Relaxed surfaces of Li2Ti4O9 (P3c1)

Miller indices refer to the conventional cell with roughly a = 5.0 Å, c = 13.8 Å. A slab's termination, or an adsorbate's site, needn't be the most stable one. Unless it was free, the lattice is the bulk crystal's, which may come from another functional.

A (10-12) slab (12 Li, 54 O and 24 Ti atoms), relaxed in r2SCAN with the first 36 atoms held:
90
Lattice="5.0242 0 0 0 16.1804 0 0 0 25.7992" pbc="T T F"
O 1.479 5.176 10.88
O 1.033 13.266 10.88
O 0.649 7.889 11.018
O 1.863 15.98 11.018
O 0.826 2.433 11.113
O 1.686 10.523 11.113
Li 0 0.362 11.435
Li 2.512 8.453 11.435
Ti 0 6.361 11.821
Ti 2.512 14.451 11.821
O 4.42 4.361 12.158
O 3.117 12.451 12.158
O 3.411 1.7 12.262
O 4.125 9.79 12.262
O 3.401 6.982 12.44
O 4.135 15.072 12.44
Li 2.512 4.856 12.582
Li 0 12.946 12.582
Ti 0 2.832 13.011
Ti 2.512 10.922 13.011
O 0.974 6.377 13.388
O 1.538 14.468 13.388
O 0.787 0.931 13.468
O 1.725 9.021 13.468
O 1.637 3.399 13.666
O 0.875 11.489 13.666
Ti 2.512 1.534 13.904
Ti 0 9.625 13.904
Ti 2.512 7.231 14.097
Ti 0 15.321 14.097
O 3.992 2.836 14.549
O 3.545 10.926 14.549
O 3.161 5.549 14.686
O 4.375 13.639 14.686
O 3.338 0.093 14.781
O 4.199 8.183 14.781
O 4.227 1.071 7.078
O 3.309 9.161 7.078
Li 2.879 2.219 7.692
Li 4.657 10.309 7.692
Ti 0.075 0.374 8.345
Ti 2.437 8.465 8.345
O 1.982 6.612 8.378
O 0.531 14.703 8.378
O 1.715 1.165 8.74
O 1.052 3.983 8.68
O 0.797 9.255 8.74
O 1.46 12.073 8.68
Li 0.093 7.178 9.118
Li 2.419 15.268 9.118
Ti 2.416 5.127 9.353
Ti 0.096 13.217 9.353
O 3.359 3.221 9.607
O 4.177 11.311 9.607
O 4.03 0.56 9.82
O 3.507 8.65 9.82
O 4.171 5.684 9.931
O 3.365 13.775 9.931
Ti 0.011 3.877 10.149
Ti 2.502 11.967 10.149
Ti 2.496 1.518 10.426
Ti 0.016 9.608 10.426
Li 5.005 6.192 14.963
Li 2.531 14.282 14.963
Ti 2.65 3.978 15.569
Ti 4.886 12.068 15.569
O 1.949 2.065 15.848
O 0.563 10.155 15.848
O 1.538 7.431 15.917
O 0.974 15.521 15.917
O 0.931 4.655 16.035
O 1.581 12.745 16.035
Li 0.023 2.461 16.246
Li 2.489 10.551 16.246
Ti 2.668 0.558 16.731
Ti 4.868 8.648 16.731
O 3.656 3.975 17.092
O 3.881 12.066 17.092
O 4.122 6.722 17.151
O 3.414 14.813 17.151
O 4.263 1.028 17.349
O 3.274 9.118 17.349
Ti 0.054 5.225 17.489
Ti 2.459 13.315 17.489
Ti 2.244 7.461 17.584
Ti 0.268 15.551 17.584
O 1.601 0.445 18.194
O 0.911 8.535 18.194
O 1.478 5.897 18.399
O 1.034 13.987 18.399

A (11-20) slab (20 Li, 90 O and 40 Ti atoms), relaxed in r2SCAN with the first 48 atoms held:
150
Lattice="8.7022 0 0 0 13.641 0 0 0 26.8137" pbc="T T F"
O 0.091 1.07 11.499
O 2.95 10.252 11.544
O 5.844 5.703 11.682
O 8.638 5.703 11.72
O 2.654 1.07 11.77
O 2.923 5.703 11.794
O 5.614 10.252 11.784
O 5.958 1.07 11.927
O 0.138 10.252 11.868
O 4.49 3.432 12.433
O 1.606 7.89 12.374
O 1.263 3.432 12.518
O 7.005 7.89 12.532
O 7.274 12.524 12.508
O 1.493 12.524 12.619
O 4.287 12.524 12.581
O 7.301 3.432 12.758
O 4.442 7.89 12.802
Ti 2.901 0.24 13.407
Li 0 1.715 13.407
Ti 5.801 2.575 13.407
Li 2.901 4.131 13.407
Ti 0 4.532 13.407
Ti 5.801 6.446 13.407
Ti 2.901 7.06 13.407
Li 0 8.535 13.407
Ti 5.801 9.395 13.407
Li 2.901 10.951 13.407
Ti 0 11.353 13.407
Ti 5.801 13.267 13.407
O 4.442 1.07 14.011
O 7.301 10.252 14.056
O 1.493 5.703 14.194
O 4.287 5.703 14.233
O 7.005 1.07 14.282
O 7.274 5.703 14.306
O 1.263 10.252 14.296
O 1.606 1.07 14.439
O 4.49 10.252 14.381
O 0.138 3.432 14.945
O 5.958 7.89 14.886
O 5.614 3.432 15.03
O 2.654 7.89 15.044
O 2.923 12.524 15.02
O 5.844 12.524 15.132
O 8.638 12.524 15.093
O 2.95 3.432 15.27
O 0.091 7.89 15.314
O 5.474 4.62 7.373
O 5.368 1.659 7.482
O 7.887 3.287 7.546
O 1.81 3.915 7.493
O 1.728 8.238 7.481
O 1.359 12.041 7.523
O 7.285 12.739 7.531
O 6.872 7.66 7.576
O 4.455 7.752 7.745
O 4.17 13.025 7.701
Li 2.23 10.079 7.789
Ti 6.197 3.083 8.162
Li 8.628 8.398 8.238
Ti 5.874 13.616 8.226
Li 3.474 4.078 8.265
Ti 0.466 4.423 8.35
Ti 5.807 6.204 8.256
Ti 2.77 7.254 8.421
Ti 5.839 8.963 8.447
O 7.29 10.163 8.416
Ti 8.461 11.587 8.434
Ti 2.533 13.161 8.378
Li 0.045 1.751 8.511
O 1.653 0.913 9.235
O 1.453 5.94 9.152
O 7.053 1.216 9.28
O 4.201 5.725 9.313
O 7.228 5.672 9.319
O 1.042 10.229 9.27
O 4.53 10.24 9.259
O 0.29 3.363 9.886
O 5.628 3.471 9.939
O 5.907 7.949 9.967
O 2.8 12.432 10.047
O 5.761 12.736 9.987
O 2.66 8.007 10.084
O 8.533 12.499 10.087
O 3.039 3.361 10.225
O 0.051 7.914 10.313
Ti 7.13 0.257 10.826
Li 7.333 4.117 10.835
Ti 4.426 4.623 10.838
Ti 1.415 9.442 10.813
Ti 4.329 11.246 10.756
Ti 1.572 2.59 10.928
Ti 1.463 6.502 10.947
Ti 7.272 7.015 10.885
Li 4.391 1.952 11.05
Li 4.312 8.535 10.979
Ti 1.347 13.35 10.988
Li 7.251 10.993 11.083
Li 7.251 4.173 15.731
Li 4.312 1.714 15.835
Ti 1.347 6.53 15.826
Li 4.391 8.773 15.764
Ti 7.272 0.194 15.929
Ti 1.572 9.411 15.885
Ti 1.463 13.323 15.867
Ti 1.415 2.622 16.001
Ti 7.13 7.077 15.988
Li 7.333 10.938 15.979
Ti 4.426 11.443 15.975
Ti 4.329 4.425 16.057
O 0.051 1.093 16.5
O 3.039 10.181 16.589
O 2.66 1.187 16.73
O 8.533 5.679 16.727
O 5.907 1.129 16.846
O 2.8 5.611 16.767
O 5.761 5.916 16.827
O 0.29 10.184 16.927
O 5.628 10.292 16.875
O 1.042 3.409 17.544
O 7.053 8.036 17.534
O 4.201 12.545 17.501
O 7.228 12.493 17.495
O 4.53 3.42 17.555
O 1.653 7.734 17.578
O 1.453 12.76 17.662
Li 0.045 8.571 18.303
Ti 2.77 0.433 18.393
Ti 5.839 2.142 18.367
O 7.29 3.342 18.397
Ti 8.461 4.767 18.379
Ti 2.533 6.341 18.435
Li 3.474 10.898 18.549
Ti 0.466 11.243 18.464
Li 8.628 1.578 18.576
Ti 5.874 6.795 18.588
Ti 5.807 13.025 18.558
Ti 6.197 9.904 18.652
Li 2.23 3.258 19.025
O 4.455 0.931 19.068
O 4.17 6.205 19.113
O 6.872 0.84 19.238
O 1.728 1.417 19.333
O 1.359 5.221 19.291
O 7.285 5.919 19.282
O 5.368 8.479 19.332
O 7.887 10.108 19.267
O 1.81 10.736 19.32
O 5.474 11.44 19.441

A (10-13) slab (16 Li, 72 O and 32 Ti atoms), relaxed in r2SCAN with the first 47 atoms held:
120
Lattice="5.0242 0 0 2.5121 18.8803 0 0 0 28.1841" pbc="T T F"
O 6.647 16.216 11.712
Ti 5.024 8.202 11.814
O 3.411 0.125 12.083
O 5.674 6.438 12.065
Ti 2.512 10.588 12.089
O 3.387 12.463 12.218
O 4.42 2.756 12.498
O 4.051 15.439 12.525
Ti 5.024 4.782 12.556
Li 2.512 6.91 12.584
O 1.686 9.004 12.67
Ti 5.024 1.09 13.038
Li 2.512 3.159 13.01
O 6.057 11.739 12.975
O 3.299 18.016 13.117
O 3.401 5.272 13.284
Ti 2.512 16.138 13.385
O 6.887 14.374 13.637
O 4.125 8.061 13.655
Ti 5.024 18.524 13.661
O 1.637 1.519 13.79
O 0.974 4.495 14.097
O 3.117 10.692 14.07
Ti 2.512 12.718 14.128
Li 5.024 14.846 14.156
O 5.85 16.94 14.242
O 3.992 0.795 14.547
Ti 2.512 9.026 14.61
Li 5.024 11.095 14.581
O 1.725 7.072 14.689
O 4.135 13.208 14.856
Ti 2.512 5.194 14.957
O 3.161 3.43 15.209
Ti 5.024 7.58 15.233
O 3.411 15.997 15.227
O 5.899 9.455 15.362
O 4.42 18.628 15.642
Ti 2.512 1.774 15.7
Li 5.024 3.901 15.728
O 6.563 12.431 15.668
O 4.199 5.996 15.814
O 3.545 8.731 16.119
Li 5.024 0.15 16.153
Ti 5.024 16.962 16.181
O 5.812 15.008 16.26
O 0.889 2.264 16.428
Ti 5.024 13.13 16.529
O 4.25 0.441 6.89
O 3.983 13.933 7.485
Li 2.967 1.519 7.739
O 3.035 16.584 7.705
O 6.029 10.46 7.861
Ti 2.619 18.415 8.005
O 6.742 13.008 8.365
Ti 2.613 14.896 8.357
Li 4.904 16.906 8.419
O 1.739 0.298 8.514
Ti 2.269 11.083 8.716
O 3.155 9.232 8.789
Ti 5.022 13.518 8.875
O 1.121 3.186 9.021
O 5.865 15.373 9.029
O 2.179 5.866 9.202
Li 4.89 9.865 9.276
Ti 2.468 7.735 9.536
O 6.582 18.389 9.509
O 4.242 11.925 9.553
O 3.439 2.248 9.721
Ti 2.503 4.121 9.906
O 3.516 14.718 9.896
Li 5.302 6.063 10.037
O 5.815 8.181 10.059
Ti 2.488 0.202 10.233
Ti 5.097 2.699 10.421
O 1.592 10.975 10.511
O 4.352 17.34 10.451
O 4.259 4.54 10.6
O 3.455 7.485 11.019
O 5.636 13.685 10.957
Ti 5.053 15.66 10.97
O 0.891 1.096 11.085
Li 2.512 17.851 11.09
O 1.583 3.895 11.429
Ti 4.997 12.032 11.413
Li 2.503 14.091 11.474
O 4.218 10.025 11.563
O 1.577 5.016 16.775
O 4.37 11.38 16.826
Ti 2.549 15.519 16.824
O 6.684 17.462 16.912
O 3.448 1.463 17.228
Li 2.527 11.948 17.163
O 5.595 7.717 17.261
Ti 4.901 9.636 17.354
O 3.371 13.962 17.396
Li 2.519 7.946 17.716
O 4.018 16.691 17.668
Ti 4.943 5.998 17.837
O 1.585 10.268 17.939
O 4.188 3.996 17.984
Ti 5.142 2.341 18.054
Ti 2.344 4.675 18.398
O 6.026 13.016 18.373
O 3.342 6.364 18.511
O 0.479 0.53 18.686
Ti 7.19 17.754 18.716
Li 2.377 0.844 18.846
O 1.615 2.984 18.924
O 3.889 9.378 18.85
O 7.037 15.735 18.85
O 1.001 5.623 19.229
Li 5.112 16.052 19.342
Ti 2.706 14.049 19.416
Ti 2.481 10.549 19.459
O 3.447 12.095 19.457
O 5.724 18.028 19.519
Ti 5.322 12.723 20.007
O 4.289 14.432 20.108
O 6.091 11.043 20.497
O 6.653 13.673 20.817

A (10-14) slab (16 Li, 72 O and 32 Ti atoms), relaxed in r2SCAN with the first 52 atoms held:
120
Lattice="5.0242 0 0 0 22.1131 0 0 0 25.356" pbc="T T F"
O 4.42 1.515 10.889
O 0.605 12.571 10.889
O 0.649 5.221 10.984
Ti 0 7.003 10.986
O 4.237 8.9 10.987
O 4.375 16.278 10.984
Ti 0 18.06 10.986
O 0.787 19.957 10.987
Ti 0 3.513 11.234
Ti 0 10.846 11.186
Ti 0 14.569 11.234
Ti 0 21.902 11.186
Li 2.512 1.841 11.452
Li 2.512 12.897 11.452
Li 2.512 5.614 11.564
Ti 2.512 9.326 11.598
Li 2.512 16.671 11.564
Ti 2.512 20.382 11.598
O 1.686 7.675 11.947
O 3.338 18.731 11.947
O 1.637 0.107 11.992
O 3.401 3.894 12.024
O 3.387 11.163 11.992
O 1.623 14.95 12.024
O 1.033 10.339 12.638
O 3.992 21.396 12.638
O 0.974 3.009 12.718
O 4.051 14.065 12.718
O 4.125 6.601 12.788
O 0.899 17.658 12.788
O 3.117 9.146 13.573
O 1.908 20.203 13.573
O 3.161 1.797 13.668
Ti 2.512 3.578 13.67
O 1.725 5.476 13.671
O 1.863 12.853 13.668
Ti 2.512 14.635 13.67
O 3.299 16.532 13.671
Ti 2.512 0.088 13.918
Ti 2.512 7.421 13.87
Ti 2.512 11.144 13.918
Ti 2.512 18.478 13.87
Li 0 9.473 14.136
Li 0 20.529 14.136
Li 0 2.189 14.249
Li 0 13.246 14.249
Ti 0 5.901 14.282
Ti 0 16.957 14.282
O 4.199 4.25 14.631
O 0.826 15.307 14.631
O 0.875 7.739 14.676
O 4.149 18.795 14.676
O 1.015 9.894 7.4
O 4.009 20.95 7.4
O 1.078 2.407 7.54
O 3.946 13.464 7.54
O 2.167 5.066 8.105
O 2.857 16.123 8.105
O 3.123 8.484 8.161
O 1.901 19.541 8.161
O 3.335 1.309 8.275
O 1.689 12.366 8.275
Ti 2.279 10.348 8.357
Ti 2.745 21.405 8.357
Ti 2.47 3.178 8.524
Ti 2.554 14.235 8.524
Ti 2.454 6.866 8.671
Li 4.88 9.05 8.69
Ti 2.571 17.923 8.671
Li 0.145 20.107 8.69
Ti 0.045 1.692 8.851
Li 0.273 5.084 8.887
Ti 4.98 12.749 8.851
Li 4.752 16.141 8.887
O 0.815 0.023 9.243
O 4.209 11.079 9.243
O 4.228 3.535 9.277
O 0.781 7.255 9.257
O 0.796 14.591 9.277
O 4.243 18.312 9.257
O 1.553 2.778 10.015
O 3.471 13.835 10.015
O 3.445 6.448 10.121
O 1.585 9.965 10.106
O 1.58 17.504 10.121
O 3.439 21.021 10.106
O 0.798 0.437 14.627
O 4.226 11.494 14.627
O 3.524 6.939 15.296
O 1.5 17.996 15.296
O 1.563 3.151 15.439
O 1.631 10.619 15.404
O 3.461 14.208 15.439
O 3.393 21.675 15.404
Ti 0.091 0.301 16.283
O 0.511 5.779 16.339
Ti 4.933 11.358 16.283
O 4.513 16.835 16.339
O 4.16 1.978 16.481
Ti 0.35 7.784 16.508
O 0.864 13.035 16.481
Ti 4.674 18.841 16.508
Ti 4.901 3.964 16.636
O 4.576 9.472 16.641
Ti 0.123 15.021 16.636
O 0.448 20.529 16.641
Li 2.452 5.971 16.831
Li 2.572 17.028 16.831
Li 2.674 9.717 16.873
Li 2.35 20.773 16.873
Ti 2.315 2.583 16.996
Ti 2.709 13.639 16.996
O 1.577 0.839 17.234
O 3.447 11.895 17.234
O 1.818 7.969 17.327
O 3.206 19.026 17.327
O 3.312 4.269 17.36
O 1.712 15.325 17.36
O 0.97 3.402 17.953
O 4.054 14.458 17.953

A (01-13) slab (16 Li, 72 O and 32 Ti atoms), relaxed in r2SCAN with the first 45 atoms held:
120
Lattice="5.0242 0 0 -2.5121 18.8803 0 0 0 27.1799" pbc="T T F"
O 1.538 8.4 11.306
Ti 0 12.679 11.418
O -0.605 14.663 11.401
O 4.199 2.246 11.454
Ti 0 4.184 11.517
O 1.033 5.679 11.878
O 3.299 12.113 11.901
Li 2.512 10.004 11.971
O 0.889 18.567 12.065
Ti 2.512 1.355 12.217
O 1.613 3.188 12.439
O -0.649 9.465 12.419
Ti 2.512 17.818 12.523
Li 0 7.255 12.593
O 1.637 15.899 12.694
O 0.974 0.464 12.878
Ti 2.512 4.743 12.99
O 3.117 6.727 12.973
O 0.826 13.19 13.026
Ti 0 15.129 13.089
Li 0 2.068 13.543
O 4.237 4.177 13.473
O -1.033 16.623 13.45
O 1.623 10.631 13.637
Ti 2.512 12.299 13.789
O 3.161 1.529 13.991
O -1.613 14.133 14.011
Ti 0 9.882 14.095
Li 0 18.2 14.165
O 0.875 7.963 14.265
O -0.974 11.408 14.45
O 1.908 17.671 14.545
O 1.686 5.254 14.598
Ti 2.512 15.688 14.561
Ti 2.512 7.193 14.661
O 3.545 8.687 15.022
O 0.787 15.121 15.045
Li 0 13.012 15.114
O 0.889 2.695 15.209
Ti 0 4.363 15.361
O 4.125 6.197 15.583
O 1.863 12.473 15.563
Ti 2.512 1.946 15.666
Li 2.512 10.264 15.737
O 1.637 0.027 15.837
O 1.479 4.913 7.052
O 2.781 8.116 7.314
O 0.599 14.165 7.606
Ti 2.548 6.304 7.689
Li 0.371 12.356 7.803
O 0.969 2.184 7.867
Ti 0.236 3.922 7.987
O 4.119 5.518 8.023
O 1.987 11.34 8.149
O -1.089 18.361 8.159
Ti 2.251 9.536 8.426
Ti 2.276 0.945 8.551
O 3.639 2.784 8.612
O 0.62 9.016 8.845
O -1.526 15.613 8.776
Li 0.05 7.071 9.013
O 4.013 0.266 9.147
Ti 0.122 14.722 9.101
Ti 2.69 17.122 9.126
O 1.847 6.41 9.324
O -0.875 12.81 9.47
O 1.049 16.365 9.493
Li 2.626 4.099 9.626
Ti -0.205 1.779 9.727
O 0.695 3.86 9.765
O 3.279 10.073 9.912
Ti 2.565 12.061 9.875
O 1.627 1.295 10.244
O 1.495 13.526 10.216
O -0.913 7.588 10.52
Ti -0.046 9.368 10.685
O 0.872 11.078 10.821
O -1.788 17.392 10.841
Li 0.106 17.171 10.945
O 3.419 4.933 11.108
Ti 2.531 6.926 11.075
Li 2.528 14.972 11.17
O 3.506 3.51 15.981
O 0.642 9.668 16.105
O -1.725 16.211 16.145
Ti -0.043 7.785 16.161
Ti 2.501 18.153 16.324
O 3.95 0.815 16.615
O 1.742 7.112 16.602
Li 2.618 5.039 16.763
O -0.897 13.617 16.784
O 0.712 4.594 17.126
Ti -0.099 15.435 17.133
Li -0.076 2.315 17.28
O 3.468 10.815 17.349
Ti 2.511 13.039 17.309
O 0.891 17.219 17.318
O 1.796 1.942 17.566
O -0.792 8.163 17.739
O 1.526 14.476 17.706
Ti -0.096 18.772 17.825
Ti 0.157 10.141 17.894
O -1.727 18.077 18.077
O 1.049 11.652 18.186
Ti 2.375 7.255 18.366
Li 2.512 16.18 18.383
O 3.473 5.841 18.582
O -0.77 15.418 18.685
O 4.03 3.243 18.79
Ti 0.15 4.801 18.841
O 1.685 9.1 18.825
Li -0.166 13.422 18.825
Ti 2.793 10.825 19.051
Ti 2.481 2.457 19.174
O 3.137 12.587 19.188
O 0.977 6.524 19.294
O 2.806 0.676 19.476
Li 0.133 8.207 19.666
O -0.757 9.97 19.652
O 1.327 3.757 19.819
